Relaxed structures: I4/mcm Zr2Si(001) on P42/mnm MgF2(100)

2 cells of Zr2Si(001) on 6 of MgF2(100), with [1-10] along [001]; the film is strained by −2.0% and −3.0% in the plane and +2.1% along its normal. The learned potential PET-MAD placed the film on the substrate, for up to three pairs of terminations. DFT then relaxed up to 6 Å on each side of the interface, with the rest of the substrate held and the rest of the film rigid, and the same atoms of each slab alone.

The interface (96 F, 48 Mg, 20 Si and 40 Zr atoms), relaxed in r2SCAN+rVV10:
204
Lattice="9.08 0 0 0 9.1727 0 0 0 46.08" pbc="T T F"
F -0.001 1.638 6.914
F 3.026 1.638 6.914
F 6.052 1.638 6.914
F -0.001 6.224 6.914
F 3.026 6.224 6.914
F 6.052 6.224 6.914
Mg 1.513 2.237 7.896
Mg 4.539 2.237 7.896
Mg 7.566 2.237 7.896
Mg 1.513 6.823 7.896
Mg 4.539 6.823 7.896
Mg 7.566 6.823 7.896
F 0 3.308 8.743
F 3.026 3.308 8.743
F 6.053 3.308 8.743
F 0 7.894 8.743
F 3.026 7.894 8.743
F 6.053 7.894 8.743
F 1.513 0.953 9.356
F 4.539 0.953 9.356
F 7.566 0.953 9.356
F 1.513 5.539 9.356
F 4.539 5.539 9.356
F 7.566 5.539 9.356
Mg -0.001 0.003 10.234
Mg 3.026 0.003 10.234
Mg 6.053 0.003 10.234
Mg -0.001 4.589 10.234
Mg 3.026 4.589 10.234
Mg 6.053 4.589 10.234
F 1.513 3.659 11.122
F 4.54 3.659 11.122
F 7.566 3.659 11.122
F 1.513 8.246 11.122
F 4.54 8.246 11.122
F 7.566 8.246 11.122
F 0 1.375 11.643
F 3.027 1.375 11.643
F 6.053 1.375 11.643
F 0 5.961 11.643
F 3.027 5.961 11.643
F 6.053 5.961 11.643
Mg 1.513 2.293 12.544
Mg 4.54 2.293 12.544
Mg 7.567 2.293 12.544
Mg 1.513 6.88 12.544
Mg 4.54 6.88 12.544
Mg 7.567 6.88 12.544
F 0 3.198 13.449
F 3.027 3.198 13.449
F 6.053 3.198 13.449
F 0 7.784 13.449
F 3.027 7.784 13.449
F 6.053 7.784 13.449
F 1.513 0.905 13.932
F 4.54 0.905 13.932
F 7.567 0.905 13.932
F 1.513 5.491 13.932
F 4.54 5.491 13.932
F 7.567 5.491 13.932
Mg 0 0 14.837
Mg 3.027 0 14.837
Mg 6.053 0 14.837
Mg 0 4.586 14.837
Mg 3.027 4.586 14.837
Mg 6.053 4.586 14.837
F 1.513 3.682 15.742
F 4.54 3.682 15.742
F 7.567 3.682 15.742
F 1.513 8.268 15.742
F 4.54 8.268 15.742
F 7.567 8.268 15.742
F 0 1.388 16.225
F 3.027 1.388 16.225
F 6.053 1.388 16.225
F 0 5.975 16.225
F 3.027 5.975 16.225
F 6.053 5.975 16.225
Mg 1.513 2.293 17.13
Mg 4.54 2.293 17.13
Mg 7.567 2.293 17.13
Mg 1.513 6.88 17.13
Mg 4.54 6.88 17.13
Mg 7.567 6.88 17.13
F 0 3.198 18.035
F 3.027 3.198 18.035
F 6.053 3.198 18.035
F 0 7.784 18.035
F 3.027 7.784 18.035
F 6.053 7.784 18.035
F 1.513 0.905 18.518
F 4.54 0.905 18.518
F 7.567 0.905 18.518
F 1.513 5.491 18.518
F 4.54 5.491 18.518
F 7.567 5.491 18.518
Mg 0 0 19.423
Mg 3.027 0 19.423
Mg 6.053 0 19.423
Mg 0 4.586 19.423
Mg 3.027 4.586 19.423
Mg 6.053 4.586 19.423
F 1.512 3.68 20.346
F 4.549 8.266 20.348
F 4.537 3.699 20.356
F 7.563 3.706 20.373
F 1.507 8.298 20.366
F 7.565 8.275 20.367
F 3.043 1.404 20.784
F 6.06 1.406 20.811
F 9.056 1.422 20.773
F 3.012 5.984 20.817
F 6.042 5.978 20.816
F 9.076 6.019 20.798
Mg 1.497 2.239 21.697
Mg 4.534 2.284 21.712
Mg 4.541 6.843 21.738
Mg 7.565 6.853 21.747
Mg 7.562 2.3 21.754
Mg 1.511 6.922 21.761
F 3.103 7.781 22.648
F 0.033 3.141 22.692
F 2.982 3.112 22.681
F 5.993 3.161 22.703
F 6.057 7.732 22.706
F 9.035 7.71 22.791
F 1.564 0.735 22.968
F 1.403 5.422 22.994
F 4.62 0.914 23.116
F 7.662 0.863 23.072
F 7.455 5.387 23.072
F 4.422 5.426 23.159
Mg 6.176 0.004 23.983
Mg 2.85 4.545 23.959
Mg 8.897 4.551 24.028
Mg 3.093 0.037 24.061
Mg 5.917 4.511 24.154
Mg 0.21 9.141 24.172
F 7.485 3.451 24.921
F 1.835 7.885 24.881
F 4.183 3.839 25.203
F 1.34 4.575 25.224
F 4.695 8.788 25.189
F 7.658 9.054 25.294
Si 1.683 1.547 26.025
Si 6.409 6.17 26.128
Zr 4.01 2.323 27.24
Zr 7.152 3.758 27.241
Zr 2.417 8.313 27.176
Zr 8.507 0.66 27.314
Zr 0.98 3.815 27.335
Zr 4.081 5.233 27.305
Zr 5.407 8.348 27.343
Zr 8.622 6.896 27.42
Si 6.256 1.494 28.538
Si 1.751 1.454 28.551
Si 1.812 6.069 28.614
Si 6.315 6.051 28.596
Zr 4.009 0.631 29.9
Zr 8.565 2.321 29.913
Zr 2.614 3.745 29.916
Zr 5.469 3.776 29.91
Zr 8.575 5.209 29.929
Zr 4.056 6.91 29.941
Zr 0.926 8.367 29.933
Zr 7.121 8.36 29.918
Si 1.759 1.475 31.281
Si 6.293 1.482 31.287
Si 1.772 6.061 31.279
Si 6.31 6.056 31.288
Zr 8.581 0.627 32.636
Zr 4.027 2.326 32.631
Zr 0.927 3.763 32.635
Zr 7.142 3.773 32.636
Zr 4.041 5.213 32.636
Zr 8.567 6.913 32.631
Zr 5.467 8.35 32.635
Zr 2.602 8.359 32.636
Si 1.765 1.475 33.962
Si 6.303 1.476 33.994
Si 1.763 6.062 33.994
Si 6.305 6.062 33.962
Zr 4.03 0.624 35.343
Zr 8.579 2.331 35.342
Zr 2.603 3.764 35.344
Zr 5.465 3.775 35.345
Zr 8.57 5.21 35.343
Zr 4.039 6.917 35.342
Zr 0.924 8.362 35.345
Zr 7.143 8.351 35.344
Si 6.303 1.478 36.642
Si 1.763 6.065 36.642
Si 1.764 1.477 36.678
Si 6.304 6.063 36.678
Zr 8.547 0.667 37.97
Zr 4.057 2.289 37.972
Zr 0.963 3.79 37.962
Zr 7.104 3.752 37.969
Zr 4.007 5.254 37.97
Zr 8.597 6.875 37.972
Zr 2.563 8.339 37.969
Zr 5.503 8.376 37.962
Si 1.76 1.482 39.149
Si 6.3 6.068 39.149

The strained slab of I4/mcm Zr2Si(001) alone (20 Si and 40 Zr atoms), relaxed in r2SCAN+rVV10:
60
Lattice="9.08 0 0 0 9.1727 0 0 0 26.88" pbc="T T F"
Si 1.72 1.45 6.906
Si 6.26 6.037 6.906
Zr 8.5 0.625 8.117
Zr 4.02 2.273 8.117
Zr 7.073 3.717 8.123
Zr 0.907 3.768 8.124
Zr 3.961 5.211 8.117
Zr 8.56 6.86 8.117
Zr 2.533 8.304 8.123
Zr 5.447 8.354 8.124
Si 1.72 1.449 9.372
Si 6.26 1.45 9.411
Si 1.72 6.036 9.41
Si 6.26 6.036 9.373
Zr 3.981 0.606 10.719
Zr 8.539 2.293 10.719
Zr 2.55 3.735 10.72
Zr 5.431 3.752 10.721
Zr 8.521 5.193 10.719
Zr 3.999 6.879 10.719
Zr 0.891 8.338 10.721
Zr 7.09 8.321 10.721
Si 1.72 1.449 12.105
Si 6.26 1.45 12.089
Si 1.72 6.036 12.089
Si 6.26 6.035 12.105
Zr 8.537 0.601 13.441
Zr 3.983 2.3 13.437
Zr 0.884 3.737 13.441
Zr 7.098 3.747 13.442
Zr 3.997 5.187 13.441
Zr 8.523 6.887 13.437
Zr 2.558 8.333 13.442
Zr 5.424 8.324 13.441
Si 1.721 1.449 14.767
Si 6.26 1.45 14.799
Si 1.72 6.037 14.799
Si 6.261 6.036 14.767
Zr 3.986 0.598 16.149
Zr 8.535 2.305 16.147
Zr 2.56 3.738 16.15
Zr 8.526 5.184 16.149
Zr 3.995 6.891 16.147
Zr 7.1 8.325 16.15
Zr 5.421 3.749 16.151
Zr 0.881 8.336 16.151
Si 6.26 1.452 17.447
Si 1.72 6.039 17.447
Si 1.72 1.451 17.483
Si 6.26 6.037 17.483
Zr 8.503 0.641 18.776
Zr 4.014 2.263 18.778
Zr 7.06 3.726 18.774
Zr 0.919 3.764 18.767
Zr 3.963 5.228 18.776
Zr 8.554 6.849 18.778
Zr 2.52 8.313 18.774
Zr 5.459 8.35 18.767
Si 1.716 1.456 19.955
Si 6.256 6.042 19.955

The interface (96 F, 48 Mg, 20 Si and 40 Zr atoms), relaxed in r2SCAN+rVV10:
204
Lattice="9.08 0 0 0 9.1727 0 0 0 46.08" pbc="T T F"
F -0.001 1.638 7.021
F 3.026 1.638 7.021
F 6.052 1.638 7.021
F -0.001 6.224 7.021
F 3.026 6.224 7.021
F 6.052 6.224 7.021
Mg 1.513 2.237 8.003
Mg 4.539 2.237 8.003
Mg 7.566 2.237 8.003
Mg 1.513 6.823 8.003
Mg 4.539 6.823 8.003
Mg 7.566 6.823 8.003
F 0 3.308 8.85
F 3.026 3.308 8.85
F 6.053 3.308 8.85
F 0 7.894 8.85
F 3.026 7.894 8.85
F 6.053 7.894 8.85
F 1.513 0.953 9.463
F 4.539 0.953 9.463
F 7.566 0.953 9.463
F 1.513 5.539 9.463
F 4.539 5.539 9.463
F 7.566 5.539 9.463
Mg -0.001 0.003 10.341
Mg 3.026 0.003 10.341
Mg 6.053 0.003 10.341
Mg -0.001 4.589 10.341
Mg 3.026 4.589 10.341
Mg 6.053 4.589 10.341
F 1.513 3.659 11.229
F 4.54 3.659 11.229
F 7.566 3.659 11.229
F 1.513 8.246 11.229
F 4.54 8.246 11.229
F 7.566 8.246 11.229
F 0 1.375 11.75
F 3.027 1.375 11.75
F 6.053 1.375 11.75
F 0 5.961 11.75
F 3.027 5.961 11.75
F 6.053 5.961 11.75
Mg 1.513 2.293 12.651
Mg 4.54 2.293 12.651
Mg 7.567 2.293 12.651
Mg 1.513 6.88 12.651
Mg 4.54 6.88 12.651
Mg 7.567 6.88 12.651
F 0 3.198 13.556
F 3.027 3.198 13.556
F 6.053 3.198 13.556
F 0 7.784 13.556
F 3.027 7.784 13.556
F 6.053 7.784 13.556
F 1.513 0.905 14.039
F 4.54 0.905 14.039
F 7.567 0.905 14.039
F 1.513 5.491 14.039
F 4.54 5.491 14.039
F 7.567 5.491 14.039
Mg 0 0 14.944
Mg 3.027 0 14.944
Mg 6.053 0 14.944
Mg 0 4.586 14.944
Mg 3.027 4.586 14.944
Mg 6.053 4.586 14.944
F 1.513 3.682 15.849
F 4.54 3.682 15.849
F 7.567 3.682 15.849
F 1.513 8.268 15.849
F 4.54 8.268 15.849
F 7.567 8.268 15.849
F 0 1.388 16.332
F 3.027 1.388 16.332
F 6.053 1.388 16.332
F 0 5.975 16.332
F 3.027 5.975 16.332
F 6.053 5.975 16.332
Mg 1.513 2.293 17.237
Mg 4.54 2.293 17.237
Mg 7.567 2.293 17.237
Mg 1.513 6.88 17.237
Mg 4.54 6.88 17.237
Mg 7.567 6.88 17.237
F 0 3.198 18.142
F 3.027 3.198 18.142
F 6.053 3.198 18.142
F 0 7.784 18.142
F 3.027 7.784 18.142
F 6.053 7.784 18.142
F 1.513 0.905 18.626
F 4.54 0.905 18.626
F 7.567 0.905 18.626
F 1.513 5.491 18.626
F 4.54 5.491 18.626
F 7.567 5.491 18.626
Mg 0 0 19.53
Mg 3.027 0 19.53
Mg 6.053 0 19.53
Mg 0 4.586 19.53
Mg 3.027 4.586 19.53
Mg 6.053 4.586 19.53
F 1.513 3.684 20.449
F 4.538 3.664 20.436
F 7.56 3.667 20.421
F 1.515 8.25 20.436
F 4.54 8.271 20.448
F 7.574 8.254 20.421
F 3.019 1.386 20.937
F 6.061 1.367 20.945
F 3.035 5.973 20.937
F 9.074 5.954 20.946
F 0.014 1.367 20.971
F 6.04 5.954 20.971
Mg 4.528 2.269 21.842
Mg 7.553 2.304 21.832
Mg 1.526 6.856 21.842
Mg 7.582 6.891 21.832
Mg 1.51 2.327 21.872
Mg 4.544 6.914 21.87
F 6.014 3.23 22.725
F 9.006 3.277 22.704
F 0.04 7.816 22.726
F 6.128 7.863 22.702
F 3.041 3.223 22.758
F 3.014 7.809 22.758
F 1.709 0.94 23.275
F 4.667 0.901 23.282
F 7.681 0.977 23.294
F 1.387 5.488 23.281
F 4.345 5.528 23.272
F 7.454 5.564 23.294
Mg 5.847 4.637 24.045
Mg 0.207 0.048 24.05
Mg 6.218 0.002 24.235
Mg 2.78 4.497 24.233
Mg 8.916 4.588 24.236
Mg 3.275 9.082 24.234
F 1.257 3.288 24.857
F 4.8 7.874 24.857
F 7.216 3.845 25.136
F 7.915 8.431 25.139
F 4.396 3.818 25.182
F 1.661 8.397 25.183
Zr 0.815 3.213 27.053
Zr 5.245 7.801 27.054
Zr 8.226 0.175 27.201
Zr 3.917 4.768 27.25
Zr 6.919 4.757 27.197
Zr 2.142 0.18 27.251
Zr 5.268 1.599 27.273
Zr 0.794 6.186 27.27
Si 2.998 2.465 28.485
Si 7.605 2.453 28.5
Si 7.537 7.037 28.493
Si 3.062 7.05 28.489
Zr 3.86 0.177 29.84
Zr 6.71 0.167 29.844
Zr 5.302 3.321 29.804
Zr 2.201 4.761 29.84
Zr 8.432 4.756 29.846
Zr 0.757 7.907 29.804
Zr 0.761 1.619 29.859
Zr 5.303 6.205 29.86
Si 3.033 2.466 31.208
Si 7.57 2.459 31.197
Si 7.572 7.046 31.207
Si 3.029 7.052 31.197
Zr 2.194 0.168 32.543
Zr 8.409 0.178 32.544
Zr 5.307 1.618 32.543
Zr 0.754 3.318 32.539
Zr 3.869 4.764 32.544
Zr 6.734 4.755 32.543
Zr 0.767 6.204 32.543
Zr 5.294 7.904 32.539
Si 3.03 2.466 33.883
Si 7.572 2.467 33.897
Si 3.032 7.053 33.897
Si 7.57 7.053 33.883
Zr 5.299 3.332 35.248
Zr 0.759 7.918 35.248
Zr 3.879 0.174 35.252
Zr 6.722 0.173 35.251
Zr 0.763 1.604 35.252
Zr 2.182 4.759 35.251
Zr 8.419 4.761 35.252
Zr 5.303 6.19 35.252
Si 3.03 2.469 36.575
Si 7.57 2.467 36.573
Si 3.03 7.053 36.573
Si 7.57 7.055 36.575
Zr 2.255 0.174 37.933
Zr 8.348 0.175 37.934
Zr 5.299 1.677 37.931
Zr 0.759 3.261 37.932
Zr 3.808 4.761 37.934
Zr 6.795 4.761 37.933
Zr 0.759 6.263 37.931
Zr 5.3 7.847 37.932
Si 3.03 2.468 39.069
Si 7.567 2.469 39.068
Si 3.027 7.055 39.068
Si 7.57 7.054 39.069

The strained slab of I4/mcm Zr2Si(001) alone (20 Si and 40 Zr atoms), relaxed in r2SCAN+rVV10:
60
Lattice="9.08 0 0 0 9.1727 0 0 0 25.6" pbc="T T F"
Zr 2.23 0.275 6.864
Zr 8.379 0.276 6.864
Zr 5.305 1.753 6.851
Zr 0.764 3.385 6.851
Zr 3.839 4.863 6.864
Zr 6.77 4.861 6.864
Zr 0.766 6.339 6.851
Zr 5.304 7.971 6.851
Si 3.035 2.569 8.139
Si 7.574 2.569 8.142
Si 3.034 7.155 8.143
Si 7.575 7.155 8.139
Zr 3.874 0.277 9.481
Zr 6.736 0.275 9.481
Zr 0.766 1.716 9.481
Zr 5.304 3.421 9.482
Zr 2.196 4.861 9.481
Zr 8.414 4.863 9.481
Zr 5.306 6.302 9.481
Zr 0.764 8.008 9.482
Si 7.575 2.569 10.842
Si 3.035 7.155 10.842
Si 3.035 2.569 10.852
Si 7.575 7.155 10.852
Zr 2.198 0.271 12.194
Zr 8.412 0.28 12.195
Zr 5.311 1.72 12.195
Zr 0.757 3.42 12.19
Zr 3.872 4.867 12.195
Zr 6.738 4.857 12.194
Zr 0.771 6.306 12.195
Zr 5.298 8.006 12.19
Si 3.034 2.569 13.535
Si 7.575 2.569 13.548
Si 3.035 7.155 13.548
Si 7.574 7.155 13.535
Zr 3.883 0.277 14.904
Zr 6.726 0.275 14.903
Zr 0.767 1.706 14.903
Zr 5.303 3.435 14.9
Zr 2.186 4.862 14.903
Zr 8.423 4.863 14.904
Zr 5.307 6.293 14.903
Zr 0.763 8.021 14.9
Si 3.034 2.571 16.226
Si 7.574 2.57 16.225
Si 3.034 7.156 16.225
Si 7.574 7.158 16.226
Zr 2.259 0.277 17.584
Zr 8.352 0.277 17.586
Zr 5.303 1.779 17.582
Zr 0.763 3.363 17.583
Zr 3.812 4.863 17.586
Zr 6.798 4.863 17.584
Zr 0.763 6.366 17.582
Zr 5.303 7.949 17.583
Si 3.034 2.571 18.72
Si 7.571 2.571 18.72
Si 3.031 7.157 18.72
Si 7.574 7.157 18.72

The interface (96 F, 48 Mg, 20 Si and 40 Zr atoms), relaxed in r2SCAN+rVV10:
204
Lattice="9.08 0 0 0 9.1727 0 0 0 44.8" pbc="T T F"
F -0.001 1.638 6.836
F 3.026 1.638 6.836
F 6.052 1.638 6.836
F -0.001 6.224 6.836
F 3.026 6.224 6.836
F 6.052 6.224 6.836
Mg 1.513 2.237 7.818
Mg 4.539 2.237 7.818
Mg 7.566 2.237 7.818
Mg 1.513 6.823 7.818
Mg 4.539 6.823 7.818
Mg 7.566 6.823 7.818
F 0 3.308 8.665
F 3.026 3.308 8.665
F 6.053 3.308 8.665
F 0 7.894 8.665
F 3.026 7.894 8.665
F 6.053 7.894 8.665
F 1.513 0.953 9.278
F 4.539 0.953 9.278
F 7.566 0.953 9.278
F 1.513 5.539 9.278
F 4.539 5.539 9.278
F 7.566 5.539 9.278
Mg -0.001 0.003 10.156
Mg 3.026 0.003 10.156
Mg 6.053 0.003 10.156
Mg -0.001 4.589 10.156
Mg 3.026 4.589 10.156
Mg 6.053 4.589 10.156
F 1.513 3.659 11.044
F 4.54 3.659 11.044
F 7.566 3.659 11.044
F 1.513 8.246 11.044
F 4.54 8.246 11.044
F 7.566 8.246 11.044
F 0 1.375 11.565
F 3.027 1.375 11.565
F 6.053 1.375 11.565
F 0 5.961 11.565
F 3.027 5.961 11.565
F 6.053 5.961 11.565
Mg 1.513 2.293 12.465
Mg 4.54 2.293 12.465
Mg 7.567 2.293 12.465
Mg 1.513 6.88 12.465
Mg 4.54 6.88 12.465
Mg 7.567 6.88 12.465
F 0 3.198 13.37
F 3.027 3.198 13.37
F 6.053 3.198 13.37
F 0 7.784 13.37
F 3.027 7.784 13.37
F 6.053 7.784 13.37
F 1.513 0.905 13.854
F 4.54 0.905 13.854
F 7.567 0.905 13.854
F 1.513 5.491 13.854
F 4.54 5.491 13.854
F 7.567 5.491 13.854
Mg 0 0 14.759
Mg 3.027 0 14.759
Mg 6.053 0 14.759
Mg 0 4.586 14.759
Mg 3.027 4.586 14.759
Mg 6.053 4.586 14.759
F 1.513 3.682 15.663
F 4.54 3.682 15.663
F 7.567 3.682 15.663
F 1.513 8.268 15.663
F 4.54 8.268 15.663
F 7.567 8.268 15.663
F 0 1.388 16.147
F 3.027 1.388 16.147
F 6.053 1.388 16.147
F 0 5.975 16.147
F 3.027 5.975 16.147
F 6.053 5.975 16.147
Mg 1.513 2.293 17.052
Mg 4.54 2.293 17.052
Mg 7.567 2.293 17.052
Mg 1.513 6.88 17.052
Mg 4.54 6.88 17.052
Mg 7.567 6.88 17.052
F 0 3.198 17.957
F 3.027 3.198 17.957
F 6.053 3.198 17.957
F 0 7.784 17.957
F 3.027 7.784 17.957
F 6.053 7.784 17.957
F 1.513 0.905 18.44
F 4.54 0.905 18.44
F 7.567 0.905 18.44
F 1.513 5.491 18.44
F 4.54 5.491 18.44
F 7.567 5.491 18.44
Mg 0 0 19.345
Mg 3.027 0 19.345
Mg 6.053 0 19.345
Mg 0 4.586 19.345
Mg 3.027 4.586 19.345
Mg 6.053 4.586 19.345
F 7.564 3.673 20.233
F 4.516 8.238 20.233
F 1.526 8.258 20.248
F 7.573 8.269 20.246
F 1.53 3.658 20.268
F 4.534 3.677 20.264
F 0.016 1.358 20.776
F 3.028 1.358 20.797
F 6.047 1.392 20.752
F 6.058 5.947 20.764
F 3.036 5.957 20.758
F 9.078 5.967 20.757
Mg 7.573 2.331 21.632
Mg 1.534 6.875 21.636
Mg 1.527 2.255 21.707
Mg 4.547 2.304 21.665
Mg 4.529 6.837 21.665
Mg 7.552 6.929 21.671
F 5.954 7.887 22.409
F 0.035 3.238 22.492
F 0.068 7.805 22.518
F 3.049 3.172 22.644
F 6.049 3.221 22.581
F 3.035 7.78 22.642
F 7.533 0.988 23.026
F 7.601 5.533 23.032
F 4.508 0.957 23.113
F 1.604 5.52 23.058
F 1.465 0.819 23.204
F 4.6 5.473 23.155
Mg 6.019 0.011 23.9
Mg 0.071 4.639 23.864
Mg 8.906 9.124 23.94
Mg 6.174 4.561 24.024
Mg 3.08 9.148 24.049
Mg 3.101 4.52 24.083
F 7.407 8.029 24.391
F 7.77 3.671 24.748
F 1.445 3.729 24.851
F 4.649 8.416 25.076
F 4.751 3.818 25.179
F 0.514 8.442 25.601
Si 2.604 1.506 26.213
Si 7.142 1.451 26.192
Si 7.146 6.124 26.21
Si 2.61 6.189 26.171
Zr 4.88 2.375 27.211
Zr 1.765 3.816 27.192
Zr 7.932 3.775 27.199
Zr 4.869 5.256 27.223
Zr 0.336 0.693 27.325
Zr 0.331 6.927 27.277
Zr 3.49 8.402 27.31
Zr 6.299 8.365 27.309
Si 2.624 1.511 28.619
Si 7.125 1.496 28.617
Si 2.613 6.08 28.594
Si 7.137 6.051 28.623
Zr 3.46 3.796 29.942
Zr 1.764 8.376 29.948
Zr 4.877 0.643 29.967
Zr 0.332 2.367 29.958
Zr 6.286 3.78 29.953
Zr 0.34 5.222 29.957
Zr 4.874 6.941 29.96
Zr 7.989 8.371 29.951
Si 2.604 1.496 31.288
Si 7.146 1.496 31.301
Si 2.606 6.083 31.301
Si 7.144 6.082 31.288
Zr 0.342 0.647 32.644
Zr 4.868 2.347 32.639
Zr 1.769 3.784 32.643
Zr 7.983 3.794 32.644
Zr 4.882 5.234 32.644
Zr 0.328 6.934 32.639
Zr 3.443 8.38 32.644
Zr 6.309 8.37 32.643
Si 2.607 1.496 34.007
Si 7.144 1.496 33.997
Si 2.604 6.083 33.997
Si 7.147 6.082 34.007
Zr 4.878 0.657 35.356
Zr 0.334 2.331 35.356
Zr 3.432 3.791 35.358
Zr 6.319 3.789 35.358
Zr 0.338 5.243 35.356
Zr 4.874 6.917 35.356
Zr 1.779 8.376 35.358
Zr 7.973 8.378 35.358
Si 2.607 1.497 36.656
Si 7.142 1.498 36.661
Si 2.602 6.084 36.661
Si 7.147 6.084 36.656
Zr 0.337 0.658 37.947
Zr 1.764 3.788 37.942
Zr 7.982 3.788 37.946
Zr 4.877 5.245 37.947
Zr 3.442 8.374 37.946
Zr 6.304 8.375 37.942
Zr 4.873 2.343 37.956
Zr 0.333 6.93 37.956

The strained slab of I4/mcm Zr2Si(001) alone (20 Si and 40 Zr atoms), relaxed in r2SCAN+rVV10:
60
Lattice="9.08 0 0 0 9.1727 0 0 0 25.6" pbc="T T F"
Si 2.623 1.495 6.903
Si 7.163 1.495 6.903
Si 2.623 6.081 6.903
Si 7.163 6.081 6.903
Zr 0.353 0.671 8.046
Zr 4.893 2.319 8.045
Zr 1.812 3.788 8.045
Zr 7.975 3.788 8.045
Zr 4.893 5.257 8.046
Zr 0.353 6.905 8.046
Zr 3.434 8.375 8.045
Zr 6.352 8.374 8.045
Si 2.623 1.495 9.373
Si 7.163 1.495 9.371
Si 2.623 6.081 9.371
Si 7.163 6.081 9.373
Zr 4.895 0.636 10.706
Zr 0.352 2.355 10.705
Zr 3.467 3.789 10.707
Zr 6.319 3.787 10.707
Zr 0.355 5.222 10.706
Zr 4.892 6.941 10.705
Zr 1.779 8.373 10.707
Zr 8.007 8.376 10.707
Si 2.622 1.495 12.051
Si 7.164 1.495 12.064
Si 2.624 6.081 12.064
Si 7.162 6.081 12.051
Zr 0.36 0.646 13.407
Zr 4.886 2.346 13.403
Zr 1.787 3.783 13.407
Zr 8.001 3.793 13.408
Zr 4.9 5.232 13.407
Zr 0.346 6.932 13.403
Zr 3.461 8.379 13.408
Zr 6.327 8.369 13.407
Si 2.625 1.495 14.77
Si 7.162 1.495 14.76
Si 2.622 6.081 14.76
Si 7.165 6.081 14.77
Zr 4.896 0.656 16.119
Zr 0.352 2.329 16.119
Zr 3.45 3.79 16.121
Zr 6.337 3.788 16.121
Zr 0.356 5.242 16.119
Zr 4.892 6.916 16.119
Zr 1.797 8.374 16.121
Zr 7.99 8.376 16.121
Si 2.625 1.496 17.419
Si 7.16 1.497 17.424
Si 2.62 6.083 17.424
Si 7.165 6.082 17.419
Zr 0.354 0.657 18.71
Zr 4.891 2.342 18.719
Zr 1.781 3.787 18.705
Zr 8 3.787 18.709
Zr 4.894 5.243 18.71
Zr 0.351 6.928 18.719
Zr 3.46 8.373 18.709
Zr 6.321 8.373 18.705
